Relaxed structures from a DFT study of SiCl2N(C(CH3)(NCH3))(CH3) adsorbed on Ru/Si-terminated CsCl-type RuSi(110)

They can include metastable forms and reference structures, such as a clean host or a free molecule. Learned potentials proposed many of the starting structures, and made any amorphous part.

A slab (C4Cl2H9N2Ru32Si33), relaxed in rev-vdW-DF2 with the first 32 atoms held:
82
Lattice="10.1525 0 0 -3.3842 9.5719 0 0 0 25" pbc="T T F"
Ru 0.846 1.196 6
Si 3.384 1.196 6
Ru 5.922 1.196 6
Si 8.46 1.196 6
Si 0 3.59 6
Ru 2.538 3.59 6
Si 5.076 3.59 6
Ru 7.614 3.59 6
Ru -0.846 5.982 6
Si 1.692 5.982 6
Ru 4.23 5.982 6
Si 6.768 5.982 6
Si -1.692 8.375 6
Ru 0.846 8.375 6
Si 3.384 8.375 6
Ru 5.922 8.375 6
Si 0 0 8.072
Ru 2.538 0 8.072
Si 5.076 0 8.072
Ru 7.614 0 8.072
Ru -0.846 2.393 8.072
Si 1.692 2.393 8.072
Ru 4.23 2.393 8.072
Si 6.768 2.393 8.072
Si -1.692 4.786 8.072
Ru 0.846 4.786 8.072
Si 3.384 4.786 8.072
Ru 5.922 4.786 8.072
Ru -2.538 7.179 8.072
Si 0 7.179 8.072
Ru 2.538 7.179 8.072
Si 5.076 7.179 8.072
Ru 0.855 1.18 10.085
Ru 5.912 1.181 10.073
Ru 2.537 3.57 10.07
Si 5.067 3.56 10.142
Ru 7.58 3.595 10.095
Ru 4.237 5.959 10.095
Ru 0.821 8.362 10.067
Ru 5.924 8.369 10.076
Si 3.391 1.19 10.162
Si 8.46 1.213 10.156
Si 0.033 3.601 10.221
Ru -0.874 5.97 10.238
Si 1.705 5.983 10.171
Si 6.783 6.015 10.227
Si -1.706 8.39 10.223
Si 3.381 8.405 10.156
Ru 2.591 0.03 12.137
Ru 7.629 0.071 12.113
Ru 4.253 2.39 12.103
Ru 9.312 2.366 12.098
Ru 2.544 7.239 12.075
Ru 1.02 4.797 12.15
Si 3.443 4.793 12.235
Ru 5.92 4.826 12.189
Si 5.009 7.247 12.175
Ru 7.477 7.281 12.244
Si 0.034 0.046 12.311
Si 5.123 0.032 12.277
Si 1.694 2.422 12.254
Si 6.786 2.454 12.308
Si -0.062 7.233 12.286
Si 8.423 4.655 12.354
N 0.067 6.09 13.738
C -1.209 5.423 14.093
Si 6.199 5.58 14.388
N 7.839 6.427 14.375
H 1.802 7.066 14.447
C 1.012 6.402 14.841
H -0.035 3.845 14.96
H -1.158 8.049 15.102
H 8.38 3.655 15.236
C -0.962 4.39 15.19
H 1.504 5.491 15.21
Cl 4.922 7.075 15.228
C -2.008 7.431 15.42
H 7.279 8.091 15.545
H 0.522 6.914 15.682
Cl 6.033 4.227 16.009
H -0.865 4.846 16.189
H -1.788 6.951 16.389

A slab (C4Cl2H9N2Ru32Si33), relaxed in rev-vdW-DF2 with the first 32 atoms held:
82
Lattice="10.1525 0 0 -3.3842 9.5719 0 0 0 25" pbc="T T F"
Ru 0.846 1.196 6
Si 3.384 1.196 6
Ru 5.922 1.196 6
Si 8.46 1.196 6
Si 0 3.59 6
Ru 2.538 3.59 6
Si 5.076 3.59 6
Ru 7.614 3.59 6
Ru -0.846 5.982 6
Si 1.692 5.982 6
Ru 4.23 5.982 6
Si 6.768 5.982 6
Si -1.692 8.375 6
Ru 0.846 8.375 6
Si 3.384 8.375 6
Ru 5.922 8.375 6
Si 0 0 8.072
Ru 2.538 0 8.072
Si 5.076 0 8.072
Ru 7.614 0 8.072
Ru -0.846 2.393 8.072
Si 1.692 2.393 8.072
Ru 4.23 2.393 8.072
Si 6.768 2.393 8.072
Si -1.692 4.786 8.072
Ru 0.846 4.786 8.072
Si 3.384 4.786 8.072
Ru 5.922 4.786 8.072
Ru -2.538 7.179 8.072
Si 0 7.179 8.072
Ru 2.538 7.179 8.072
Si 5.076 7.179 8.072
Ru 5.904 8.357 10.045
Ru 0.893 1.201 10.07
Ru 5.929 1.198 10.091
Ru 2.539 3.6 10.1
Ru 7.62 3.588 10.089
Ru -0.841 5.992 10.095
Ru 4.231 5.972 10.087
Ru 0.803 8.41 10.126
Si 3.39 1.215 10.183
Si 8.496 1.172 10.199
Si 0.001 3.586 10.183
Si 5.071 3.591 10.181
Si 1.697 5.972 10.182
Si 6.763 5.978 10.179
Si -1.747 8.379 10.206
Si 3.389 8.373 10.171
Ru -0.831 2.366 12.131
Ru 4.226 2.388 12.128
Ru 0.836 4.783 12.139
Ru 5.922 4.774 12.126
Ru 2.545 7.176 12.108
Ru 7.58 7.177 12.128
Ru 4.244 9.563 12.124
Si 1.647 2.351 12.25
Si 6.761 2.392 12.239
Si 0.02 7.171 12.21
Si 1.711 9.567 12.235
Si 3.387 4.793 12.274
Si 8.455 4.779 12.271
Si 5.097 7.205 12.251
Ru -0.888 9.562 12.272
Si 0.037 0.077 12.9
Si -0.709 9.383 14.592
N 6.509 9.488 14.761
H 8.779 1.678 14.886
H 7.778 0.214 15.037
C 8.75 0.663 15.309
H -0.463 6.564 15.28
N -1.867 8.13 15.321
C 6.997 8.457 15.468
Cl 1.091 8.735 15.517
H -2.129 6.043 15.592
Cl 2.282 1.507 15.792
H 5.893 6.686 15.825
C -1.389 6.827 15.804
H 8.836 0.742 16.402
C 6.116 7.63 16.354
H 5.16 8.122 16.553
H -1.175 6.859 16.884
H 6.605 7.374 17.304

A slab (C4Cl2H9N2Ru32Si33), relaxed in rev-vdW-DF2 with the first 32 atoms held:
82
Lattice="10.1525 0 0 -3.3842 9.5719 0 0 0 25" pbc="T T F"
Ru 0.846 1.196 6
Si 3.384 1.196 6
Ru 5.922 1.196 6
Si 8.46 1.196 6
Si 0 3.59 6
Ru 2.538 3.59 6
Si 5.076 3.59 6
Ru 7.614 3.59 6
Ru -0.846 5.982 6
Si 1.692 5.982 6
Ru 4.23 5.982 6
Si 6.768 5.982 6
Si -1.692 8.375 6
Ru 0.846 8.375 6
Si 3.384 8.375 6
Ru 5.922 8.375 6
Si 0 0 8.072
Ru 2.538 0 8.072
Si 5.076 0 8.072
Ru 7.614 0 8.072
Ru -0.846 2.393 8.072
Si 1.692 2.393 8.072
Ru 4.23 2.393 8.072
Si 6.768 2.393 8.072
Si -1.692 4.786 8.072
Ru 0.846 4.786 8.072
Si 3.384 4.786 8.072
Ru 5.922 4.786 8.072
Ru -2.538 7.179 8.072
Si 0 7.179 8.072
Ru 2.538 7.179 8.072
Si 5.076 7.179 8.072
Ru 0.82 1.198 10.118
Si 3.402 1.2 10.148
Ru 5.94 1.186 10.089
Ru 2.535 3.589 10.087
Ru 7.611 3.604 10.139
Ru -0.881 6.003 10.129
Ru 4.251 5.952 10.105
Ru 0.854 8.358 10.075
Ru 5.922 8.37 10.109
Si 8.455 1.199 10.213
Si -0.01 3.584 10.221
Si 5.075 3.591 10.199
Si 1.679 5.973 10.169
Si 6.766 5.977 10.202
Si -1.665 8.396 10.165
Si 3.352 8.357 10.163
Ru 2.606 0.031 12.093
Ru 4.232 2.375 12.113
Ru 0.87 4.789 12.13
Ru 2.519 7.14 12.12
Si 5.019 7.234 12.112
Ru 7.606 0.007 12.181
Ru 9.228 2.34 12.215
Si 1.714 2.427 12.198
Si 6.725 2.421 12.188
Ru 5.932 4.826 12.222
Ru 7.59 7.216 12.226
Si -1.634 4.778 12.271
Si 3.385 4.762 12.265
Si -0.02 7.186 12.295
Si 1.731 9.552 12.32
Si 0.17 0.003 12.377
N 9.707 0.81 13.9
C 8.469 0.067 14.242
Si 6.784 7.323 14.437
H 1.365 1.524 14.733
H 7.58 1.959 14.776
Cl 6.033 5.241 14.782
H 3.444 7.505 14.94
N 5.395 8.36 14.89
H 6.521 0.583 15.141
C 7.564 0.922 15.14
C 0.338 1.304 15.056
H -0.112 2.225 15.455
C 4.284 7.763 15.629
H 0.374 0.534 15.843
H 4.605 6.841 16.121
Cl -2.062 7.452 16.074
H 7.937 0.914 16.181
H 3.903 8.441 16.403

A slab (C4Cl2H9N2Ru32Si33), relaxed in rev-vdW-DF2 with the first 32 atoms held:
82
Lattice="10.1525 0 0 -3.3842 9.5719 0 0 0 25" pbc="T T F"
Ru 0.846 1.196 6
Si 3.384 1.196 6
Ru 5.922 1.196 6
Si 8.46 1.196 6
Si 0 3.59 6
Ru 2.538 3.59 6
Si 5.076 3.59 6
Ru 7.614 3.59 6
Ru -0.846 5.982 6
Si 1.692 5.982 6
Ru 4.23 5.982 6
Si 6.768 5.982 6
Si -1.692 8.375 6
Ru 0.846 8.375 6
Si 3.384 8.375 6
Ru 5.922 8.375 6
Si 0 0 8.072
Ru 2.538 0 8.072
Si 5.076 0 8.072
Ru 7.614 0 8.072
Ru -0.846 2.393 8.072
Si 1.692 2.393 8.072
Ru 4.23 2.393 8.072
Si 6.768 2.393 8.072
Si -1.692 4.786 8.072
Ru 0.846 4.786 8.072
Si 3.384 4.786 8.072
Ru 5.922 4.786 8.072
Ru -2.538 7.179 8.072
Si 0 7.179 8.072
Ru 2.538 7.179 8.072
Si 5.076 7.179 8.072
Ru 7.602 3.563 10.042
Ru 0.864 1.182 10.115
Ru 5.909 1.189 10.087
Ru 2.525 3.589 10.092
Ru -0.853 6.023 10.066
Ru 4.237 5.982 10.092
Ru 5.965 8.339 10.131
Ru 0.825 8.402 10.124
Si 3.391 1.205 10.202
Si 8.459 1.198 10.182
Si -0.038 3.615 10.194
Si 5.077 3.595 10.169
Si 6.785 5.932 10.184
Si 1.699 5.974 10.187
Si -1.682 8.39 10.209
Si 3.383 8.376 10.179
Ru 7.591 0.002 12.118
Ru -0.85 2.424 12.128
Ru 4.24 2.433 12.122
Ru 0.797 4.777 12.133
Ru 5.962 4.772 12.129
Ru 2.562 7.183 12.128
Ru 2.535 0.005 12.211
Si 10.09 0.009 12.219
Si 1.704 2.415 12.221
Si 6.808 2.427 12.224
Si 0.029 7.108 12.158
Si 5.087 0.023 12.258
Si 3.371 4.805 12.28
Ru -2.495 7.158 12.266
Si 5.095 7.193 12.276
Si 8.436 4.802 12.906
Si -1.95 7.48 14.496
N 8.511 4.624 14.83
Cl -1.217 9.515 14.838
H 6.904 3.299 14.95
H 0.933 8.105 15.133
H 8.483 2.502 15.154
N -0.514 6.583 15.254
C 7.905 3.412 15.392
C -0.723 5.285 15.539
H 1.552 6.556 15.706
C 0.697 7.241 15.761
H 1.111 4.397 16.1
Cl 6.804 7.305 16.068
H 7.783 3.511 16.479
C 0.128 4.602 16.564
H 0.561 7.588 16.799
H -0.292 3.639 16.866
H 0.296 5.228 17.45

A slab (C4Cl2H9N2Ru32Si33), relaxed in rev-vdW-DF2 with the first 32 atoms held:
82
Lattice="10.1525 0 0 -3.3842 9.5719 0 0 0 25" pbc="T T F"
Ru 0.846 1.196 6
Si 3.384 1.196 6
Ru 5.922 1.196 6
Si 8.46 1.196 6
Si 0 3.59 6
Ru 2.538 3.59 6
Si 5.076 3.59 6
Ru 7.614 3.59 6
Ru -0.846 5.982 6
Si 1.692 5.982 6
Ru 4.23 5.982 6
Si 6.768 5.982 6
Si -1.692 8.375 6
Ru 0.846 8.375 6
Si 3.384 8.375 6
Ru 5.922 8.375 6
Si 0 0 8.072
Ru 2.538 0 8.072
Si 5.076 0 8.072
Ru 7.614 0 8.072
Ru -0.846 2.393 8.072
Si 1.692 2.393 8.072
Ru 4.23 2.393 8.072
Si 6.768 2.393 8.072
Si -1.692 4.786 8.072
Ru 0.846 4.786 8.072
Si 3.384 4.786 8.072
Ru 5.922 4.786 8.072
Ru -2.538 7.179 8.072
Si 0 7.179 8.072
Ru 2.538 7.179 8.072
Si 5.076 7.179 8.072
Ru 0.882 1.172 10.125
Ru 5.9 1.211 10.108
Ru 2.561 3.572 10.11
Ru 7.618 3.59 10.089
Ru -0.85 5.992 10.087
Ru 4.228 5.986 10.086
Ru 0.812 8.406 10.128
Ru 5.93 8.375 10.09
Si 3.375 1.179 10.231
Si 8.453 1.197 10.182
Si -0.005 3.59 10.183
Si 5.097 3.614 10.161
Si 1.694 5.981 10.179
Si 6.768 5.982 10.17
Si -1.694 8.374 10.208
Si 3.384 8.375 10.186
Ru 9.299 2.383 12.129
Ru 0.831 4.798 12.119
Ru 5.924 4.79 12.113
Ru 2.542 7.164 12.127
Ru 7.598 7.159 12.128
Ru 4.237 9.568 12.123
Si 1.68 2.43 12.221
Ru 4.243 2.401 12.212
Si 0.015 7.172 12.205
Si 6.741 9.564 12.228
Si 5.107 0 12.264
Si 6.763 2.365 12.28
Si 3.359 4.769 12.257
Si 8.459 4.762 12.268
Si 5.064 7.177 12.269
Ru -0.853 9.566 12.294
H -2.192 7.635 14.501
N -1.177 9.525 14.506
Si 4.066 2.306 14.551
H -0.445 7.599 14.862
C -1.368 8.175 15.029
N 2.356 2.176 15.175
C 1.769 0.953 15.26
H 0.619 3.37 15.422
H 2.146 4.26 15.35
Cl 5.058 0.78 15.627
Cl 4.78 4.01 15.591
C 1.672 3.351 15.736
H -0.208 1.475 15.826
H -1.575 8.161 16.109
C 0.594 0.811 16.19
H -3.196 9.369 16.192
H 1.736 3.37 16.836
H 0.835 1.118 17.219
